Relaxed structures: amorphous Al0.5P0.5O1.45N0.36 on GaN

The learned potential PET-MAD made the insulator by melting and quenching. DFT then relaxed each cell, the stacks only partly.

A periodic stack with two interfaces, and hydrogen caps where the channel is cut (Al22Ga120H18N138O70P22), relaxed in r2SCAN:
390
Lattice="9.5674 5.5237 0 -9.5674 5.5237 0 0 0 47.9492" pbc="T T T"
Ga 0.031 0.029 0.037
Ga -1.647 2.775 0.017
Ga -3.237 5.541 0.003
Ga 6.422 5.547 0.003
Ga -0.027 5.549 0.068
Ga 3.214 5.519 0.115
Ga -1.562 8.301 0.132
Ga 1.624 8.281 0.142
Ga 4.772 8.288 0.118
N 3.205 1.872 0.368
N -7.934 4.619 0.605
N -1.62 4.611 0.647
N 1.584 4.609 0.604
N 4.819 4.611 0.628
N -0.035 1.867 0.656
N -4.831 4.599 0.651
N 8.019 4.638 0.703
N -3.181 7.377 0.671
N 0.031 7.364 0.696
N 6.364 7.369 0.66
N 3.204 7.352 0.754
Ga 3.198 1.845 2.474
Ga -0.005 1.847 2.59
Ga -7.959 4.616 2.577
Ga -4.798 4.61 2.588
Ga -1.606 4.602 2.595
Ga 1.591 4.595 2.583
Ga 4.796 4.593 2.579
Ga 7.981 4.614 2.621
Ga -3.2 7.367 2.592
Ga 0.002 7.364 2.636
Ga 6.38 7.362 2.611
Ga 3.194 7.363 2.659
N 0 0 3.237
N -4.784 2.762 3.237
N -1.595 2.762 3.237
N 1.595 2.762 3.237
N 4.784 2.762 3.237
N -6.378 5.524 3.237
N -3.189 5.524 3.237
N 0 5.524 3.237
N 3.189 5.524 3.237
N 6.378 5.524 3.237
N -1.595 8.286 3.237
N 1.595 8.286 3.237
Ga 0 0 5.194
Ga -4.784 2.762 5.194
Ga -1.595 2.762 5.194
Ga 1.595 2.762 5.194
Ga 4.784 2.762 5.194
Ga -6.378 5.524 5.194
Ga -3.189 5.524 5.194
Ga 0 5.524 5.194
Ga 3.189 5.524 5.194
Ga 6.378 5.524 5.194
Ga -1.595 8.286 5.194
Ga 1.595 8.286 5.194
N -3.189 1.841 5.835
N 0 1.841 5.835
N 3.189 1.841 5.835
N -7.973 4.603 5.835
N -4.784 4.603 5.835
N -1.595 4.603 5.835
N 1.595 4.603 5.835
N 4.784 4.603 5.835
N 7.973 4.603 5.835
N -3.189 7.365 5.835
N 0 7.365 5.835
N 3.189 7.365 5.835
Ga -3.189 1.841 7.791
Ga 0 1.841 7.791
Ga 3.189 1.841 7.791
Ga -7.973 4.603 7.791
Ga -4.784 4.603 7.791
Ga -1.595 4.603 7.791
Ga 1.595 4.603 7.791
Ga 4.784 4.603 7.791
Ga 7.973 4.603 7.791
Ga -3.189 7.365 7.791
Ga 0 7.365 7.791
Ga 3.189 7.365 7.791
N 0 0 8.432
N -4.784 2.762 8.432
N -1.595 2.762 8.432
N 1.595 2.762 8.432
N 4.784 2.762 8.432
N -6.378 5.524 8.432
N -3.189 5.524 8.432
N 0 5.524 8.432
N 3.189 5.524 8.432
N 6.378 5.524 8.432
N -1.595 8.286 8.432
N 1.595 8.286 8.432
Ga 0 0 10.389
Ga -4.784 2.762 10.389
Ga -1.595 2.762 10.389
Ga 1.595 2.762 10.389
Ga 4.784 2.762 10.389
Ga -6.378 5.524 10.389
Ga -3.189 5.524 10.389
Ga 0 5.524 10.389
Ga 3.189 5.524 10.389
Ga 6.378 5.524 10.389
Ga -1.595 8.286 10.389
Ga 1.595 8.286 10.389
N -3.189 1.841 11.029
N 0 1.841 11.029
N 3.189 1.841 11.029
N -7.973 4.603 11.029
N -4.784 4.603 11.029
N -1.595 4.603 11.029
N 1.595 4.603 11.029
N 4.784 4.603 11.029
N 7.973 4.603 11.029
N -3.189 7.365 11.029
N 0 7.365 11.029
N 3.189 7.365 11.029
H -3.189 1.841 12.049
H 0 1.841 12.049
H 3.189 1.841 12.049
H -7.973 4.603 12.049
H -1.595 4.603 12.049
H 4.784 4.603 12.049
H -3.189 7.365 12.049
H 0 7.365 12.049
H 3.189 7.365 12.049
H -3.189 1.841 16.009
H 0 1.841 16.009
H 3.189 1.841 16.009
H -7.973 4.603 16.009
H -1.595 4.603 16.009
H 4.784 4.603 16.009
H -3.189 7.365 16.009
H 0 7.365 16.009
H 3.189 7.365 16.009
N -3.189 1.841 17.029
N 0 1.841 17.029
N 3.189 1.841 17.029
N -7.973 4.603 17.029
N -4.784 4.603 17.029
N -1.595 4.603 17.029
N 1.595 4.603 17.029
N 4.784 4.603 17.029
N 7.973 4.603 17.029
N -3.189 7.365 17.029
N 0 7.365 17.029
N 3.189 7.365 17.029
Ga 0 0 17.669
Ga -4.784 2.762 17.669
Ga -1.595 2.762 17.669
Ga 1.595 2.762 17.669
Ga 4.784 2.762 17.669
Ga -6.378 5.524 17.669
Ga -3.189 5.524 17.669
Ga 0 5.524 17.669
Ga 3.189 5.524 17.669
Ga 6.378 5.524 17.669
Ga -1.595 8.286 17.669
Ga 1.595 8.286 17.669
N 0 0 19.626
N -4.784 2.762 19.626
N -1.595 2.762 19.626
N 1.595 2.762 19.626
N 4.784 2.762 19.626
N -6.378 5.524 19.626
N -3.189 5.524 19.626
N 0 5.524 19.626
N 3.189 5.524 19.626
N 6.378 5.524 19.626
N -1.595 8.286 19.626
N 1.595 8.286 19.626
Ga -3.189 1.841 20.266
Ga 0 1.841 20.266
Ga 3.189 1.841 20.266
Ga -7.973 4.603 20.266
Ga -4.784 4.603 20.266
Ga -1.595 4.603 20.266
Ga 1.595 4.603 20.266
Ga 4.784 4.603 20.266
Ga 7.973 4.603 20.266
Ga -3.189 7.365 20.266
Ga 0 7.365 20.266
Ga 3.189 7.365 20.266
N -3.189 1.841 22.223
N 0 1.841 22.223
N 3.189 1.841 22.223
N -7.973 4.603 22.223
N -4.784 4.603 22.223
N -1.595 4.603 22.223
N 1.595 4.603 22.223
N 4.784 4.603 22.223
N 7.973 4.603 22.223
N -3.189 7.365 22.223
N 0 7.365 22.223
N 3.189 7.365 22.223
Ga 0 0 22.863
Ga -4.784 2.762 22.863
Ga -1.595 2.762 22.863
Ga 1.595 2.762 22.863
Ga 4.784 2.762 22.863
Ga -6.378 5.524 22.863
Ga -3.189 5.524 22.863
Ga 0 5.524 22.863
Ga 3.189 5.524 22.863
Ga 6.378 5.524 22.863
Ga -1.595 8.286 22.863
Ga 1.595 8.286 22.863
N 0 0 24.82
N -4.784 2.762 24.82
N -1.595 2.762 24.82
N 1.595 2.762 24.82
N 4.784 2.762 24.82
N -6.378 5.524 24.82
N -3.189 5.524 24.82
N 0 5.524 24.82
N 3.189 5.524 24.82
N 6.378 5.524 24.82
N -1.595 8.286 24.82
N 1.595 8.286 24.82
Ga -4.784 4.591 25.444
Ga 4.778 4.61 25.45
Ga 6.384 7.356 25.449
Ga -0.008 1.848 25.482
Ga 3.179 1.841 25.494
Ga -1.579 4.602 25.477
Ga 1.583 4.605 25.469
Ga 7.975 4.606 25.458
Ga -3.183 7.377 25.45
Ga 0.01 7.36 25.464
Ga 3.173 7.37 25.459
Ga 1.598 10.123 25.516
N -0.059 1.87 27.427
N -4.753 4.545 27.39
N -1.589 4.603 27.445
N 1.551 4.606 27.385
N 4.754 4.607 27.395
N 7.971 4.622 27.411
N 6.385 7.304 27.386
N -3.173 7.405 27.401
N 0.008 7.363 27.377
N 3.136 7.385 27.371
N -7.953 4.649 27.517
N -6.395 7.354 27.491
Ga -3.18 5.543 27.938
Ga 4.766 2.774 28.007
Ga 3.136 5.529 27.99
Ga 6.349 5.477 28.046
Ga 4.767 8.192 27.987
Ga -1.523 8.326 28.02
Ga -0.038 0.048 28.078
Ga -1.666 2.77 28.076
Ga 1.529 2.799 28.135
Ga -6.302 5.493 28.07
Ga -0.012 5.566 28.14
Ga 1.554 8.313 28.226
O 0.091 8.889 29.512
O -3.31 5.644 29.779
N 4.886 7.516 29.817
O -2.246 2.837 29.922
O 4.93 2.891 29.895
O 6.483 4.876 29.873
O -5.812 5.271 29.921
N 2.978 5.613 29.871
O -0.213 0.432 29.95
N 1.236 3.051 29.953
N 0.092 5.914 30.017
O 2.424 8.146 30.013
O -2.168 8.069 30.104
P 3.412 7.044 30.457
P -3.362 9.022 30.465
Al 1.454 4.761 30.564
P -4.483 5.32 30.682
Al -0.451 7.531 30.68
P -3.475 2.515 30.802
Al 0.527 1.775 30.947
Al 0.324 10.026 30.88
O -4.106 3.931 31.356
O -8.208 5.744 31.711
O -4.557 6.27 31.849
O 6.183 3.601 32.006
O 3.502 6.981 31.972
O 6.349 7.242 32.014
N -0.08 8.707 32.065
O 1.672 4.659 32.292
N 0.458 2.127 32.845
P -8.263 6.194 33.246
N 0.325 6.569 33.38
O 4.397 2.685 33.536
P 5.576 3.654 33.534
Al -5.154 6.427 33.503
P 0.508 8.144 33.451
P 1.318 5.381 33.582
Al 4.058 6.513 33.578
O -1.776 3.46 33.711
O 5.16 5.106 33.692
O 1.913 8.662 33.793
N -6.855 5.923 33.865
P -0.354 2.974 34.028
O -9.346 5.404 33.966
O -4.501 4.956 34.303
O 2.606 5.742 34.323
O 4.525 8.072 34.273
O 0.534 4.234 34.427
Al -3.493 3.473 34.475
Al -6.248 4.078 34.506
N -2.912 8.57 34.473
O -0.349 8.596 34.728
O -0.385 2.108 35.274
P -1.732 8.946 35.425
Al -0.317 0.395 35.57
O 7.839 4.929 35.746
O -3.038 2.959 36.1
O -6.562 4.243 36.244
O -8.72 5.445 36.728
O -1.654 8.157 36.724
O 1.14 8.498 37.217
P 1.817 9.874 37.196
P -3.103 2.832 37.625
O 0.165 2.971 37.758
Al -0.288 7.634 37.769
O -0.253 5.966 37.906
O -2.457 1.502 38.075
N -4.617 2.772 38.174
P 3.844 7.18 38.176
O -2.399 4.032 38.252
Al -0.675 4.439 38.43
O -7.326 4.758 38.608
P 0.506 2.476 39.193
O 2 2.129 39.35
O -0.429 8.372 39.398
O 7.258 4.486 39.538
N -0.145 1.038 39.632
Al 7.646 6.229 39.561
N 3.152 6.993 39.586
Al -7.945 5.933 39.799
O -0.038 3.704 39.98
O -2.686 7.584 40.103
P -1.62 8.813 40.205
O -4.551 6.011 40.651
O -5.462 3.537 40.958
O 6.681 6.78 41
P 3.393 7.733 40.963
P -3.309 6.639 41.249
O -7.362 5.533 41.335
Al -5.749 5.14 41.621
O 2.072 7.759 41.738
N -2.249 5.6 41.775
N -1.385 9.101 41.754
O 4.321 6.853 41.912
P 5.794 6.406 42.169
O 5.557 4.91 42.292
O -3.847 7.634 42.318
Al -3.024 9.096 42.621
P -2.176 5.199 43.304
Al -0.455 9.181 43.299
O -5.637 5.184 43.425
Al 1.739 7.942 43.419
O 6.266 6.971 43.505
O -0.879 4.445 43.713
O 1.228 9.671 43.68
O -3.328 4.307 43.829
O 0.098 7.545 43.878
O -2.122 9.5 44.115
O -2.241 6.496 44.162
O 3.141 7.364 44.237
O 1.762 1.374 44.27
Al -7.152 5.309 44.3
O -0.693 1.463 44.391
Al -4.559 5.024 44.929
Al -2.359 1.482 45.014
P 0.601 1.554 45.24
Al -0.947 6.997 45.207
Al -0.65 3.982 45.401
P -2.626 9.439 45.686
O -6.204 5.117 45.835
P 3.23 7.289 45.757
N 0.744 2.945 46.021
N 5.534 3.244 45.96
O -2.011 2.926 46.079
N 6.915 5.5 46.089
O -3.585 5.593 46.215
O -0.388 5.601 46.156
O -8.958 5.838 46.195
O 3.263 5.831 46.211
O 4.53 8.029 46.179
N -1.414 8.479 46.214
O 1.948 8.001 46.261
Ga -6.35 5.489 47.713
Ga -4.658 8.338 47.725
Ga 1.511 2.801 47.795

A periodic stack with two interfaces, and hydrogen caps where the channel is cut (Al22Ga120H18N138O70P22), relaxed in r2SCAN:
390
Lattice="9.5674 5.5237 0 -9.5674 5.5237 0 0 0 47.7957" pbc="T T T"
Ga -1.424 2.81 0.013
Ga -1.597 8.294 0.043
Ga -4.756 2.76 0.078
Ga 3.209 5.499 0.096
Ga 6.386 5.538 0.14
Ga 0.038 5.568 0.083
Ga -0.047 11.008 0.18
N 3.118 1.842 0.406
N -3.103 1.884 0.582
N -4.801 4.629 0.605
N -3.211 7.354 0.625
N 0.025 7.411 0.649
N 1.603 10.119 0.575
N -1.575 4.642 0.655
N 1.607 4.585 0.678
N 4.804 4.577 0.661
N 7.942 4.588 0.748
N 3.249 7.325 0.731
N 0.008 1.739 0.809
Ga 3.172 1.836 2.5
Ga -3.172 1.856 2.586
Ga -7.96 4.603 2.568
Ga -4.786 4.62 2.559
Ga -1.601 4.614 2.591
Ga 1.595 4.595 2.612
Ga 4.782 4.592 2.613
Ga -3.195 7.359 2.567
Ga 0.005 7.375 2.598
Ga 3.196 7.36 2.633
Ga 0.003 1.834 2.678
Ga -1.597 10.121 2.66
N 0 0 3.237
N -4.784 2.762 3.237
N -1.595 2.762 3.237
N 1.595 2.762 3.237
N 4.784 2.762 3.237
N -6.378 5.524 3.237
N -3.189 5.524 3.237
N 0 5.524 3.237
N 3.189 5.524 3.237
N 6.378 5.524 3.237
N -1.595 8.286 3.237
N 1.595 8.286 3.237
Ga 0 0 5.194
Ga -4.784 2.762 5.194
Ga -1.595 2.762 5.194
Ga 1.595 2.762 5.194
Ga 4.784 2.762 5.194
Ga -6.378 5.524 5.194
Ga -3.189 5.524 5.194
Ga 0 5.524 5.194
Ga 3.189 5.524 5.194
Ga 6.378 5.524 5.194
Ga -1.595 8.286 5.194
Ga 1.595 8.286 5.194
N -3.189 1.841 5.835
N 0 1.841 5.835
N 3.189 1.841 5.835
N -7.973 4.603 5.835
N -4.784 4.603 5.835
N -1.595 4.603 5.835
N 1.595 4.603 5.835
N 4.784 4.603 5.835
N 7.973 4.603 5.835
N -3.189 7.365 5.835
N 0 7.365 5.835
N 3.189 7.365 5.835
Ga -3.189 1.841 7.792
Ga 0 1.841 7.792
Ga 3.189 1.841 7.792
Ga -7.973 4.603 7.792
Ga -4.784 4.603 7.792
Ga -1.595 4.603 7.792
Ga 1.595 4.603 7.792
Ga 4.784 4.603 7.792
Ga 7.973 4.603 7.792
Ga -3.189 7.365 7.792
Ga 0 7.365 7.792
Ga 3.189 7.365 7.792
N 0 0 8.432
N -4.784 2.762 8.432
N -1.595 2.762 8.432
N 1.595 2.762 8.432
N 4.784 2.762 8.432
N -6.378 5.524 8.432
N -3.189 5.524 8.432
N 0 5.524 8.432
N 3.189 5.524 8.432
N 6.378 5.524 8.432
N -1.595 8.286 8.432
N 1.595 8.286 8.432
Ga 0 0 10.389
Ga -4.784 2.762 10.389
Ga -1.595 2.762 10.389
Ga 1.595 2.762 10.389
Ga 4.784 2.762 10.389
Ga -6.378 5.524 10.389
Ga -3.189 5.524 10.389
Ga 0 5.524 10.389
Ga 3.189 5.524 10.389
Ga 6.378 5.524 10.389
Ga -1.595 8.286 10.389
Ga 1.595 8.286 10.389
N -3.189 1.841 11.029
N 0 1.841 11.029
N 3.189 1.841 11.029
N -7.973 4.603 11.029
N -4.784 4.603 11.029
N -1.595 4.603 11.029
N 1.595 4.603 11.029
N 4.784 4.603 11.029
N 7.973 4.603 11.029
N -3.189 7.365 11.029
N 0 7.365 11.029
N 3.189 7.365 11.029
H -3.189 1.841 12.049
H 0 1.841 12.049
H 3.189 1.841 12.049
H -7.973 4.603 12.049
H -1.595 4.603 12.049
H 4.784 4.603 12.049
H -3.189 7.365 12.049
H 0 7.365 12.049
H 3.189 7.365 12.049
H -3.189 1.841 16.009
H 0 1.841 16.009
H 3.189 1.841 16.009
H -7.973 4.603 16.009
H -1.595 4.603 16.009
H 4.784 4.603 16.009
H -3.189 7.365 16.009
H 0 7.365 16.009
H 3.189 7.365 16.009
N -3.189 1.841 17.029
N 0 1.841 17.029
N 3.189 1.841 17.029
N -7.973 4.603 17.029
N -4.784 4.603 17.029
N -1.595 4.603 17.029
N 1.595 4.603 17.029
N 4.784 4.603 17.029
N 7.973 4.603 17.029
N -3.189 7.365 17.029
N 0 7.365 17.029
N 3.189 7.365 17.029
Ga 0 0 17.669
Ga -4.784 2.762 17.669
Ga -1.595 2.762 17.669
Ga 1.595 2.762 17.669
Ga 4.784 2.762 17.669
Ga -6.378 5.524 17.669
Ga -3.189 5.524 17.669
Ga 0 5.524 17.669
Ga 3.189 5.524 17.669
Ga 6.378 5.524 17.669
Ga -1.595 8.286 17.669
Ga 1.595 8.286 17.669
N 0 0 19.626
N -4.784 2.762 19.626
N -1.595 2.762 19.626
N 1.595 2.762 19.626
N 4.784 2.762 19.626
N -6.378 5.524 19.626
N -3.189 5.524 19.626
N 0 5.524 19.626
N 3.189 5.524 19.626
N 6.378 5.524 19.626
N -1.595 8.286 19.626
N 1.595 8.286 19.626
Ga -3.189 1.841 20.266
Ga 0 1.841 20.266
Ga 3.189 1.841 20.266
Ga -7.973 4.603 20.266
Ga -4.784 4.603 20.266
Ga -1.595 4.603 20.266
Ga 1.595 4.603 20.266
Ga 4.784 4.603 20.266
Ga 7.973 4.603 20.266
Ga -3.189 7.365 20.266
Ga 0 7.365 20.266
Ga 3.189 7.365 20.266
N -3.189 1.841 22.223
N 0 1.841 22.223
N 3.189 1.841 22.223
N -7.973 4.603 22.223
N -4.784 4.603 22.223
N -1.595 4.603 22.223
N 1.595 4.603 22.223
N 4.784 4.603 22.223
N 7.973 4.603 22.223
N -3.189 7.365 22.223
N 0 7.365 22.223
N 3.189 7.365 22.223
Ga 0 0 22.863
Ga -4.784 2.762 22.863
Ga -1.595 2.762 22.863
Ga 1.595 2.762 22.863
Ga 4.784 2.762 22.863
Ga -6.378 5.524 22.863
Ga -3.189 5.524 22.863
Ga 0 5.524 22.863
Ga 3.189 5.524 22.863
Ga 6.378 5.524 22.863
Ga -1.595 8.286 22.863
Ga 1.595 8.286 22.863
N 0 0 24.82
N -4.784 2.762 24.82
N -1.595 2.762 24.82
N 1.595 2.762 24.82
N 4.784 2.762 24.82
N -6.378 5.524 24.82
N -3.189 5.524 24.82
N 0 5.524 24.82
N 3.189 5.524 24.82
N 6.378 5.524 24.82
N -1.595 8.286 24.82
N 1.595 8.286 24.82
Ga 0.001 1.829 25.421
Ga -4.787 4.598 25.396
Ga -1.584 4.614 25.447
Ga -3.2 7.382 25.444
Ga 6.376 7.356 25.437
Ga -7.98 4.613 25.473
Ga 1.595 4.619 25.463
Ga 4.78 4.604 25.497
Ga -6.362 7.367 25.505
Ga -0.01 7.371 25.472
Ga 3.171 7.357 25.518
Ga -1.585 10.123 25.5
N -0.007 1.838 27.332
N -4.791 4.571 27.29
N -3.19 1.853 27.374
N -1.579 4.638 27.416
N 1.592 4.636 27.389
N 4.774 4.619 27.437
N -7.978 4.664 27.42
N -3.261 7.383 27.351
N -0.021 7.382 27.389
N -1.557 10.124 27.437
N -6.363 7.371 27.55
N 3.137 7.372 27.565
Ga -1.584 2.781 27.881
Ga 1.561 2.8 27.948
Ga -3.225 5.552 27.88
Ga -4.781 2.763 27.962
Ga -6.343 5.472 28.027
Ga -0.007 0.028 28.122
Ga 6.403 5.524 28.098
Ga 0.024 5.564 28.069
Ga -1.628 8.265 28.133
Ga 1.496 8.363 28.088
Ga 4.819 2.812 28.162
Ga 3.188 5.474 28.21
O 1.014 2.997 29.719
O -3.516 5.345 29.681
O 0.739 8.958 29.712
O -1.481 2.588 29.826
O -6.004 4.821 29.761
O -4.301 2.955 29.869
N 6.502 5.615 29.932
O 0.031 5.849 29.909
N -2.13 8.014 29.872
O 0.108 0.659 29.952
N 2.908 5.113 30.046
O 4.783 3.277 30.116
P -0.027 2.123 30.391
P -4.622 4.515 30.38
Al -3.028 1.765 30.526
Al 6.688 3.933 30.662
Al -1.348 6.662 30.805
P 3.715 4.098 30.981
Al 1.525 5.937 31.023
O 2.149 7.649 31.21
P 0.905 8.55 31.205
O 2.87 3.095 31.79
O -0.201 7.629 31.767
N -4.566 4.584 31.905
O -2.1 5.534 31.946
N 0.023 2.45 31.966
O 4.557 4.871 32.014
O 0.809 9.802 32.078
O -2.548 1.979 32.178
O 1.204 5.143 32.47
N -2.384 9.535 32.462
P -3.431 5.335 32.737
Al 1.43 3.516 32.805
P -1.23 2.044 32.978
O -3.885 6.781 33.078
Al -0.675 10.057 33.059
Al 5.754 4.937 33.276
O -0.903 0.669 33.512
Al -2.811 8.052 33.575
O -3.261 4.525 33.993
O -1.254 3.041 34.086
O 5.435 6.373 34.178
O -1.415 7.287 34.302
O 5.659 3.617 34.465
O 1.534 3.23 34.584
O -0.46 9.499 34.699
O 1.039 7.539 35.066
P -0.396 8.043 35.183
Al -2.384 3.77 35.342
O -7.239 6.695 35.583
P 5.203 6.765 35.654
P 2.12 2.721 35.888
O -6.96 4.218 35.919
O 3.752 7.148 35.871
O -3.448 2.419 35.969
Al 5.151 3.77 36.104
O -5.029 5.706 36.117
O 3.458 3.38 36.186
O -2.592 5.508 36.178
Al 2.281 8.005 36.298
O 5.487 5.471 36.499
O -1.135 3.474 36.585
P -6.605 5.536 36.567
O -0.885 7.959 36.625
P -3.731 6.261 36.762
O -3.709 7.784 36.766
N 1.248 2.88 37.286
P -0.064 3.905 37.541
O 0.258 5.382 37.458
O 1.604 7.648 37.812
Al -0.015 7.131 37.919
N -6.799 5.833 38.029
O -3.771 5.857 38.298
Al 1.803 1.617 38.662
O -0.485 3.61 38.998
O -1.543 6.958 39.003
O 0.087 9.532 39.274
P -2.856 6.401 39.486
O 0.424 1.038 39.556
O 7.712 5.54 39.578
O 3.116 2.368 39.78
O -2.866 2.3 39.87
O 5.19 5.742 39.922
P -0.262 10.762 39.981
Al -1.772 3.644 40.148
P 6.529 6.349 40.172
N -3.783 7.496 40.23
O -2.651 5.158 40.337
P 4.437 2.652 40.409
O 4.354 3.77 41.377
N -0.205 10.727 41.609
O -1.009 3.376 41.682
O 6.595 6.113 41.756
Al 4.759 5.472 41.916
O 3.726 6.892 41.857
O 1.896 8.533 41.987
Al 1.275 10.072 42.438
Al 8.073 5.854 42.717
P 2.619 7.418 42.771
O -6.945 5.719 43.065
P -0.912 3.288 43.184
N 1.777 6.377 43.52
O 4.88 5.02 43.575
N -1.22 1.799 43.728
O -4.153 4.54 43.733
O -2.92 6.801 43.684
O 0.544 3.518 43.768
O 3.51 8.392 43.868
N -1.591 4.527 44.032
O 7.713 4.668 43.975
O 0.935 10.13 44.242
P -3.039 5.322 44.271
P -7.408 5.534 44.517
Al -0.063 1.695 45.131
Al -0.149 4.471 45.141
O 1.66 1.291 45.222
Al 4.734 4.661 45.181
Al 1.971 6.386 45.252
Al -3.057 7.574 45.257
P 3.441 8.779 45.364
P 7.75 4.641 45.475
N -6.37 4.897 45.617
O 5.029 2.986 45.825
N -3.006 5.834 45.877
O -4.788 2.858 46.026
O 3.312 5.346 46.012
O 6.366 5.326 45.994
N 2.19 8.026 46.012
N -1.717 8.675 45.981
O 8.828 5.66 46.077
O 0.497 5.772 46.059
N -0.144 3.055 46.367
Ga -6.38 5.477 47.567
Ga 1.382 2.784 47.723
Ga -3.18 5.5 47.68
Ga -4.783 8.277 47.721
Ga 1.663 8.258 47.781
